Relaxed structures from a DFT study of Al on Ga's site at the threading edge (a-type) dislocation in GaN (P63mc)

They can include metastable forms and reference structures, such as a clean host or a free molecule. Learned potentials proposed many of the starting structures, and made any amorphous part.

The defect in the dipole's cell (AlGa339N340, charge +2, net moment 2 μB), relaxed in r2SCAN:
680
Lattice="27.1054 0 -0.0001 1.511 27.6512 -0.0001 0 0 10.3674" pbc="T T T"
Ga 2.555 1.929 -0.001
Ga 9.427 1.941 -0.001
Ga 4.123 4.724 0.003
Ga 7.865 4.742 0.004
Ga 1.945 7.35 0
Ga 10.043 7.401 0
Ga 27.192 10.045 0
Ga 11.898 10.133 -0.001
Ga 7.517 13.298 -0.001
Ga 12.085 15.867 -0.001
Ga 2.89 15.98 0
Ga 9.05 16.022 -0.001
Ga 5.968 16.064 -0.001
Ga 16.735 18.417 0.002
Ga 25.324 18.479 0.003
Ga 13.704 18.608 0
Ga 1.266 18.687 0.001
Ga 4.375 18.801 -0.001
Ga 7.507 18.82 -0.001
Ga 10.627 18.751 0
Ga 21.031 23.705 0.004
Ga 17.527 23.898 0.002
Ga 24.544 23.917 0.003
Ga 15.941 26.662 0
Ga 26.139 26.666 0
Ga 2.442 26.841 -0.001
N 17.976 9.814 1.942
N 21.078 9.774 1.942
N 24.173 9.856 1.942
N 14.904 9.955 1.945
N 11.874 10.146 1.945
N 27.214 10.053 1.943
N 3.035 10.38 1.928
N 8.941 10.423 1.928
N 5.987 10.659 1.905
N 19.526 12.552 1.933
N 22.574 12.573 1.933
N 16.505 12.706 1.939
N 25.58 12.776 1.938
N 13.51 12.918 1.943
N 1.433 13.071 1.937
N 10.534 13.14 1.937
N 4.435 13.301 1.93
N 7.527 13.322 1.93
N 21.037 15.27 1.86
N 18.054 15.428 1.931
N 24.014 15.471 1.93
N 15.091 15.688 1.943
N 26.965 15.786 1.94
N 12.093 15.884 1.941
N 2.88 15.996 1.938
N 9.06 16.037 1.938
N 5.968 16.075 1.938
N 19.595 18.086 1.91
N 22.463 18.105 1.91
N 16.71 18.442 1.943
N 25.346 18.5 1.941
N 13.694 18.624 1.943
N 1.274 18.699 1.942
N 4.378 18.805 1.943
N 7.51 18.824 1.943
N 10.628 18.76 1.943
N 18.661 21.141 1.941
N 23.395 21.162 1.94
N 15.512 21.302 1.947
N 26.56 21.345 1.946
N 12.325 21.448 1.95
N 2.669 21.484 1.95
N 19.521 1.531 1.962
N 16.192 1.587 1.963
N 22.857 1.574 1.963
N 12.819 1.744 1.963
N 26.249 1.724 1.963
N 2.56 1.909 1.967
N 9.421 1.925 1.968
N 5.995 2.085 1.975
N 17.88 4.278 1.957
N 21.165 4.263 1.956
N 24.474 4.334 1.958
N 14.584 4.371 1.959
N 0.732 4.492 1.962
N 11.24 4.534 1.963
N 4.17 4.708 1.975
N 7.816 4.728 1.976
N 19.523 7.007 1.95
N 22.736 7.028 1.951
N 16.319 7.074 1.951
N 25.96 7.143 1.953
N 13.115 7.213 1.954
N 2.102 7.358 1.959
N 9.882 7.411 1.96
N 5.213 7.799 1.967
N 6.778 7.81 1.968
N 9.117 21.538 1.95
N 5.896 21.552 1.95
N 21.031 23.636 1.984
N 17.524 23.875 1.969
N 24.546 23.89 1.969
N 14.142 24.061 1.96
N 27.95 24.08 1.96
N 4.196 24.222 1.958
N 10.811 24.21 1.958
N 7.507 24.268 1.958
N 19.351 26.46 1.969
N 22.713 26.46 1.969
N 15.944 26.633 1.964
N 26.137 26.632 1.964
N 2.441 26.812 1.962
N 12.556 26.813 1.962
N 5.83 26.966 1.965
N 9.181 26.966 1.965
Ga 17.85 0.676 2.59
Ga 21.192 0.675 2.59
Ga 14.474 0.826 2.59
Ga 24.583 0.822 2.591
Ga 0.886 0.997 2.592
Ga 11.087 1.001 2.592
Ga 4.307 1.165 2.59
Ga 7.682 1.167 2.59
Ga 16.217 3.438 2.589
Ga 19.519 3.381 2.589
Ga 22.829 3.422 2.589
Ga 12.883 3.585 2.59
Ga 26.183 3.561 2.59
Ga 2.48 3.745 2.595
Ga 9.501 3.764 2.594
Ga 5.995 3.957 2.597
Ga 17.907 6.121 2.589
Ga 21.134 6.105 2.589
Ga 14.685 6.215 2.588
Ga 24.374 6.173 2.589
Ga 0.528 6.326 2.586
Ga 11.45 6.373 2.585
Ga 3.824 6.526 2.587
Ga 8.17 6.548 2.588
Ga 19.518 8.844 2.591
Ga 16.4 8.914 2.591
Ga 22.65 8.864 2.591
Ga 25.757 8.977 2.593
Ga 13.323 9.057 2.592
Ga 1.699 9.186 2.595
Ga 10.293 9.247 2.594
Ga 4.61 9.56 2.577
Ga 7.379 9.578 2.576
Ga 17.978 11.642 2.592
Ga 21.057 11.598 2.591
Ga 24.132 11.684 2.592
Ga 14.945 11.798 2.591
Ga 27.151 11.896 2.591
Ga 11.947 12.001 2.59
Ga 3.005 12.208 2.589
Ga 8.975 12.251 2.589
Ga 5.988 12.423 2.588
Ga 19.516 14.363 2.58
Ga 22.569 14.383 2.58
Ga 16.5 14.534 2.59
Ga 25.58 14.603 2.59
Ga 13.527 14.767 2.589
Ga 1.434 14.904 2.59
Ga 10.532 14.976 2.589
Ga 4.444 15.11 2.591
Ga 7.508 15.131 2.591
Ga 21.036 17.027 2.577
Ga 18.048 17.23 2.591
Ga 24.021 17.274 2.591
Ga 15.133 17.532 2.591
Ga 26.933 17.622 2.591
Ga 12.119 17.722 2.589
Ga 2.857 17.82 2.59
Ga 5.951 17.899 2.589
Ga 9.055 17.863 2.589
Ga 19.829 19.837 2.58
Ga 22.228 19.857 2.578
Ga 16.983 20.265 2.588
Ga 25.08 20.317 2.587
Ga 13.865 20.455 2.585
Ga 28.216 20.522 2.586
Ga 4.304 20.633 2.586
Ga 10.696 20.591 2.586
Ga 7.505 20.654 2.587
Ga 19.17 22.932 2.6
Ga 22.894 22.95 2.6
Ga 15.765 23.126 2.587
Ga 26.315 23.164 2.588
Ga 2.56 23.314 2.586
Ga 12.435 23.28 2.586
Ga 5.864 23.385 2.587
Ga 9.145 23.372 2.587
Ga 21.031 25.554 2.59
Ga 17.601 25.72 2.589
Ga 24.469 25.732 2.59
Ga 14.207 25.897 2.59
Ga 27.884 25.912 2.59
Ga 4.166 26.061 2.589
Ga 7.506 26.109 2.588
Ga 10.838 26.05 2.589
N 19.519 3.397 4.55
N 22.83 3.443 4.55
N 17.909 6.127 4.542
N 21.13 6.113 4.542
N 14.702 6.217 4.542
N 24.356 6.181 4.542
N 0.465 6.321 4.538
N 11.515 6.362 4.539
N 3.629 6.501 4.532
N 8.367 6.522 4.533
N 19.516 8.841 4.535
N 16.399 8.905 4.535
N 22.647 8.861 4.534
N 13.333 9.04 4.535
N 25.75 8.967 4.534
N 1.679 9.165 4.533
N 10.317 9.223 4.534
N 4.563 9.558 4.503
N 7.431 9.578 4.503
N 17.968 11.63 4.531
N 21.057 11.592 4.53
N 24.143 11.671 4.53
N 14.935 11.781 4.533
N 27.164 11.879 4.532
N 11.938 11.977 4.534
N 3.01 12.195 4.522
N 8.973 12.238 4.523
N 5.989 12.395 4.51
N 19.503 14.346 4.512
N 22.586 14.367 4.512
N 16.494 14.525 4.529
N 25.59 14.594 4.528
N 13.518 14.747 4.534
N 1.444 14.89 4.529
N 10.523 14.96 4.531
N 4.45 15.093 4.526
N 7.501 15.114 4.526
N 21.038 17.005 4.492
N 18.085 17.241 4.518
N 23.989 17.285 4.517
N 15.153 17.518 4.535
N 26.916 17.612 4.533
N 12.123 17.71 4.536
N 2.851 17.811 4.534
N 5.947 17.892 4.533
N 9.051 17.853 4.534
N 20.241 19.853 4.527
N 21.819 19.865 4.526
N 17.144 20.251 4.542
N 24.924 20.305 4.541
N 13.912 20.452 4.544
N 28.17 20.523 4.543
N 4.29 20.637 4.542
N 10.707 20.592 4.543
N 7.503 20.658 4.542
N 2.552 23.332 4.55
N 5.861 23.402 4.548
N 9.146 23.387 4.548
N 17.846 0.698 4.557
N 21.195 0.699 4.557
N 14.471 0.851 4.554
N 24.585 0.853 4.554
N 0.889 1.032 4.556
N 11.083 1.031 4.556
N 4.313 1.205 4.561
N 7.675 1.204 4.561
N 16.215 3.455 4.55
N 12.885 3.604 4.552
N 26.181 3.585 4.551
N 2.479 3.774 4.561
N 9.503 3.788 4.561
N 5.995 4.028 4.576
N 19.211 22.938 4.57
N 22.856 22.958 4.568
N 15.787 23.129 4.556
N 26.293 23.172 4.555
N 12.442 23.294 4.55
N 21.031 25.578 4.566
N 17.605 25.74 4.557
N 24.465 25.756 4.557
N 14.209 25.92 4.554
N 27.881 25.941 4.554
N 4.169 26.091 4.554
N 7.505 26.134 4.553
N 10.835 26.077 4.555
Ga 16.188 1.614 5.181
Ga 19.52 1.556 5.181
Ga 22.859 1.604 5.181
Ga 12.82 1.768 5.182
Ga 26.247 1.752 5.182
Ga 2.556 1.932 5.182
Ga 9.426 1.944 5.182
Ga 5.995 2.11 5.182
Ga 17.881 4.293 5.179
Ga 21.162 4.28 5.179
Ga 14.592 4.385 5.178
Ga 24.465 4.352 5.178
Ga 0.711 4.501 5.18
Ga 11.262 4.538 5.179
Ga 4.131 4.713 5.192
Ga 7.857 4.731 5.193
Ga 19.521 7.011 5.178
Ga 22.721 7.033 5.178
Ga 16.331 7.074 5.178
Ga 25.914 7.144 5.178
Ga 13.162 7.209 5.176
Ga 1.945 7.348 5.18
Ga 10.044 7.4 5.18
Ga 4.797 7.805 5.17
Ga 7.197 7.825 5.171
Ga 17.972 9.804 5.182
Ga 21.074 9.768 5.181
Ga 24.167 9.847 5.183
Ga 14.908 9.943 5.181
Ga 27.197 10.043 5.184
Ga 11.894 10.132 5.183
Ga 3.004 10.392 5.183
Ga 8.978 10.434 5.182
Ga 5.99 10.628 5.181
Ga 19.519 12.538 5.183
Ga 22.58 12.56 5.183
Ga 16.495 12.689 5.182
Ga 25.59 12.761 5.182
Ga 13.501 12.897 5.181
Ga 1.442 13.062 5.181
Ga 10.529 13.131 5.181
Ga 4.447 13.287 5.184
Ga 7.519 13.308 5.184
Ga 21.038 15.242 5.188
Ga 18.054 15.41 5.185
Ga 24.018 15.455 5.185
Ga 15.08 15.664 5.183
Ga 26.978 15.768 5.183
Ga 12.083 15.867 5.183
Ga 2.891 15.983 5.184
Ga 9.05 16.025 5.183
Ga 5.969 16.067 5.183
Ga 19.645 18.068 5.198
Ga 22.418 18.086 5.198
Ga 16.732 18.415 5.191
Ga 25.327 18.478 5.191
Ga 13.703 18.608 5.185
Ga 1.267 18.688 5.186
Ga 4.375 18.802 5.183
Ga 7.508 18.822 5.183
Ga 10.627 18.752 5.183
Ga 18.831 21.13 5.197
Ga 23.229 21.153 5.196
Ga 15.574 21.291 5.183
Ga 26.501 21.339 5.184
Ga 2.652 21.492 5.181
Ga 9.119 21.544 5.181
Ga 12.342 21.45 5.181
Ga 5.891 21.56 5.181
Ga 21.031 23.708 5.197
Ga 17.523 23.904 5.191
Ga 24.548 23.924 5.191
Ga 14.143 24.08 5.183
Ga 27.949 24.104 5.183
Ga 4.197 24.243 5.181
Ga 10.809 24.227 5.181
Ga 7.507 24.284 5.181
Ga 19.345 26.497 5.183
Ga 22.719 26.5 5.183
Ga 15.94 26.664 5.184
Ga 26.14 26.668 5.184
Ga 2.443 26.843 5.183
Ga 12.553 26.839 5.182
Ga 5.834 26.99 5.181
Ga 9.176 26.988 5.181
N 19.521 1.532 7.145
N 16.192 1.588 7.147
N 22.857 1.575 7.146
N 12.818 1.746 7.146
N 26.25 1.725 7.146
N 2.56 1.908 7.149
N 9.421 1.924 7.149
N 17.88 4.279 7.14
N 21.165 4.264 7.14
N 24.474 4.335 7.142
N 14.584 4.372 7.143
N 0.732 4.494 7.147
N 11.24 4.535 7.148
N 19.524 7.008 7.134
N 22.736 7.029 7.134
N 16.319 7.075 7.135
N 25.961 7.143 7.136
N 13.114 7.213 7.137
N 2.101 7.36 7.133
N 9.883 7.414 7.134
N 5.207 7.797 7.117
N 6.785 7.809 7.118
N 17.976 9.815 7.127
N 21.078 9.777 7.125
N 24.173 9.857 7.126
N 14.903 9.955 7.128
N 11.874 10.146 7.128
N 27.215 10.053 7.126
N 3.036 10.379 7.109
N 8.941 10.422 7.109
N 5.988 10.656 7.094
N 19.527 12.561 7.12
N 22.573 12.582 7.119
N 16.503 12.705 7.123
N 25.582 12.774 7.121
N 13.509 12.918 7.126
N 1.434 13.07 7.119
N 10.534 13.14 7.12
N 4.437 13.299 7.114
N 7.526 13.32 7.114
N 21.037 15.289 7.102
N 18.053 15.426 7.118
N 24.017 15.468 7.117
N 15.088 15.686 7.127
N 26.968 15.785 7.124
N 12.091 15.883 7.124
N 2.882 15.995 7.122
N 9.06 16.036 7.122
N 5.968 16.074 7.122
N 19.578 18.104 7.103
N 22.481 18.121 7.102
N 16.699 18.442 7.126
N 25.358 18.499 7.125
N 13.69 18.623 7.127
N 1.279 18.698 7.126
N 4.38 18.805 7.126
N 7.51 18.824 7.127
N 10.626 18.76 7.127
N 18.598 21.15 7.119
N 23.455 21.171 7.119
N 15.499 21.3 7.133
N 26.572 21.342 7.133
N 12.32 21.448 7.133
N 2.673 21.485 7.133
N 9.116 21.538 7.134
N 5.897 21.552 7.134
N 14.14 24.062 7.143
N 27.952 24.081 7.143
N 4.196 24.223 7.142
N 10.811 24.21 7.142
N 7.507 24.268 7.142
N 15.942 26.636 7.148
N 26.138 26.635 7.148
N 2.441 26.812 7.146
N 12.556 26.814 7.146
N 5.831 26.966 7.148
N 9.18 26.967 7.148
N 5.995 2.086 7.158
N 4.17 4.706 7.161
N 7.815 4.726 7.162
N 21.031 23.639 7.17
N 17.518 23.884 7.154
N 24.552 23.899 7.154
N 19.351 26.461 7.153
N 22.713 26.461 7.153
Ga 19.911 19.926 7.69
Ga 22.145 19.943 7.689
Ga 17.85 0.677 7.773
Ga 21.191 0.676 7.773
Ga 14.473 0.827 7.775
Ga 24.583 0.823 7.775
Ga 0.886 0.997 7.776
Ga 11.087 1.001 7.776
Ga 4.307 1.165 7.775
Ga 7.682 1.167 7.775
Ga 16.217 3.438 7.773
Ga 19.52 3.382 7.773
Ga 22.829 3.422 7.773
Ga 12.884 3.585 7.775
Ga 26.182 3.561 7.775
Ga 2.477 3.741 7.783
Ga 9.504 3.76 7.783
Ga 5.995 3.956 7.79
Ga 17.907 6.122 7.773
Ga 21.134 6.106 7.772
Ga 14.685 6.216 7.773
Ga 24.373 6.174 7.773
Ga 0.524 6.326 7.776
Ga 11.453 6.373 7.776
Ga 3.797 6.51 7.789
Ga 8.196 6.534 7.789
Ga 19.519 8.845 7.774
Ga 16.401 8.915 7.775
Ga 22.65 8.865 7.775
Ga 25.757 8.979 7.778
Ga 13.324 9.057 7.777
Ga 1.698 9.187 7.784
Ga 10.295 9.249 7.783
Ga 4.605 9.574 7.791
Ga 7.384 9.592 7.79
Ga 17.979 11.645 7.775
Ga 21.057 11.602 7.773
Ga 24.131 11.687 7.775
Ga 14.945 11.798 7.775
Ga 27.151 11.896 7.775
Ga 11.948 12.001 7.775
Ga 3.005 12.208 7.778
Ga 8.976 12.252 7.777
Ga 5.988 12.424 7.781
Ga 19.514 14.37 7.783
Ga 22.572 14.391 7.783
Ga 16.499 14.534 7.773
Ga 25.581 14.603 7.773
Ga 13.526 14.767 7.773
Ga 1.435 14.903 7.774
Ga 10.532 14.975 7.774
Ga 4.445 15.109 7.777
Ga 7.508 15.131 7.776
Ga 21.036 17.073 7.773
Ga 18.052 17.24 7.771
Ga 24.018 17.283 7.771
Ga 15.13 17.531 7.775
Ga 26.937 17.621 7.775
Ga 12.116 17.721 7.773
Ga 2.86 17.819 7.775
Ga 5.952 17.898 7.774
Ga 9.054 17.862 7.773
Ga 16.983 20.263 7.775
Ga 25.08 20.314 7.775
Ga 13.86 20.455 7.768
Ga 28.22 20.522 7.77
Ga 4.306 20.633 7.77
Ga 10.694 20.591 7.77
Ga 7.505 20.654 7.77
Ga 19.162 22.92 7.779
Ga 22.902 22.939 7.778
Ga 15.763 23.123 7.768
Ga 26.316 23.161 7.769
Ga 2.561 23.313 7.77
Ga 12.434 23.28 7.769
Ga 5.864 23.385 7.77
Ga 9.145 23.372 7.77
Ga 21.031 25.552 7.773
Ga 17.6 25.722 7.775
Ga 24.47 25.735 7.775
Ga 14.207 25.897 7.773
Ga 27.884 25.913 7.774
Ga 4.166 26.061 7.773
Ga 7.506 26.109 7.772
Ga 10.838 26.051 7.773
N 17.846 0.698 9.741
N 21.195 0.698 9.74
N 14.471 0.85 9.738
N 24.584 0.851 9.738
N 0.887 1.029 9.74
N 11.085 1.028 9.74
N 4.313 1.203 9.745
N 7.676 1.203 9.745
N 19.519 3.397 9.734
N 22.829 3.442 9.734
N 16.216 3.454 9.734
N 12.887 3.603 9.736
N 26.179 3.584 9.735
N 2.473 3.766 9.746
N 9.509 3.78 9.746
N 17.91 6.127 9.726
N 21.129 6.113 9.726
N 14.707 6.217 9.725
N 24.352 6.181 9.725
N 0.453 6.323 9.725
N 11.528 6.365 9.726
N 3.57 6.492 9.711
N 8.428 6.513 9.711
N 19.516 8.842 9.718
N 16.403 8.907 9.719
N 22.645 8.861 9.718
N 13.338 9.042 9.719
N 25.743 8.969 9.718
N 1.666 9.166 9.718
N 10.329 9.223 9.719
N 4.541 9.54 9.693
N 7.451 9.557 9.694
N 17.972 11.635 9.714
N 21.057 11.591 9.712
N 24.137 11.677 9.713
N 14.939 11.783 9.717
N 27.158 11.881 9.716
N 11.941 11.979 9.718
N 3.004 12.195 9.708
N 8.978 12.237 9.709
N 5.989 12.378 9.699
N 19.542 14.366 9.72
N 22.547 14.386 9.719
N 16.503 14.526 9.713
N 25.58 14.596 9.712
N 13.522 14.748 9.718
N 1.439 14.891 9.714
N 10.525 14.96 9.715
N 4.45 15.088 9.711
N 7.5 15.109 9.711
N 21.038 16.967 9.698
N 18.085 17.242 9.702
N 23.989 17.286 9.701
N 15.154 17.519 9.72
N 26.915 17.612 9.719
N 12.124 17.71 9.72
N 2.851 17.809 9.718
N 5.947 17.889 9.718
N 9.051 17.852 9.718
N 20.248 19.844 9.741
N 21.812 19.856 9.741
N 17.144 20.253 9.735
N 24.923 20.307 9.734
N 13.912 20.452 9.73
N 28.17 20.523 9.729
N 4.29 20.637 9.726
N 10.707 20.591 9.727
N 7.503 20.657 9.726
N 15.787 23.13 9.739
N 26.293 23.172 9.738
N 2.551 23.331 9.734
N 12.443 23.293 9.734
N 5.861 23.401 9.732
N 9.146 23.387 9.732
N 17.606 25.738 9.743
N 24.464 25.754 9.742
N 14.209 25.919 9.738
N 27.881 25.94 9.738
N 4.169 26.091 9.738
N 7.505 26.133 9.737
N 10.835 26.077 9.738
N 5.995 4.025 9.762
N 19.212 22.933 9.751
N 22.855 22.953 9.751
N 21.031 25.578 9.75
Ga 4.881 7.72 10.282
Ga 7.114 7.736 10.283
Ga 16.189 1.614 10.364
Ga 19.52 1.556 10.364
Ga 22.859 1.604 10.364
Ga 12.82 1.767 10.365
Ga 26.246 1.752 10.365
Ga 5.995 2.111 10.365
Ga 17.881 4.293 10.362
Ga 21.162 4.28 10.362
Ga 14.593 4.385 10.361
Ga 24.464 4.352 10.362
Ga 0.709 4.504 10.361
Ga 11.264 4.541 10.361
Ga 19.521 7.012 10.362
Ga 22.72 7.034 10.362
Ga 16.334 7.076 10.361
Ga 25.909 7.145 10.361
Ga 13.167 7.21 10.36
Ga 17.975 9.807 10.365
Ga 21.074 9.769 10.365
Ga 14.911 9.944 10.365
Ga 24.163 9.851 10.366
Ga 3.007 10.382 10.365
Ga 8.974 10.424 10.365
Ga 5.99 10.588 10.355
Ga 19.523 12.545 10.365
Ga 22.574 12.566 10.365
Ga 16.498 12.691 10.366
Ga 25.586 12.763 10.366
Ga 13.504 12.899 10.365
Ga 1.44 13.062 10.365
Ga 10.53 13.13 10.365
Ga 4.449 13.277 10.366
Al 21.038 15.246 10.352
Ga 18.064 15.414 10.364
Ga 24.007 15.458 10.364
Ga 15.086 15.664 10.366
Ga 26.973 15.769 10.366
Ga 19.652 18.076 10.351
Ga 22.41 18.094 10.351
Ga 18.858 21.111 10.363
Ga 23.2 21.134 10.362
Ga 15.577 21.291 10.361
Ga 26.497 21.339 10.361
Ga 12.342 21.45 10.364
Ga 2.651 21.492 10.364
Ga 9.119 21.543 10.364
Ga 5.891 21.56 10.364
Ga 14.144 24.079 10.366
Ga 27.947 24.103 10.366
Ga 4.196 24.243 10.364
Ga 10.809 24.227 10.364
Ga 7.507 24.283 10.364
Ga 19.345 26.496 10.366
Ga 22.719 26.498 10.366
Ga 12.554 26.837 10.366
Ga 5.834 26.989 10.365
Ga 9.176 26.987 10.365
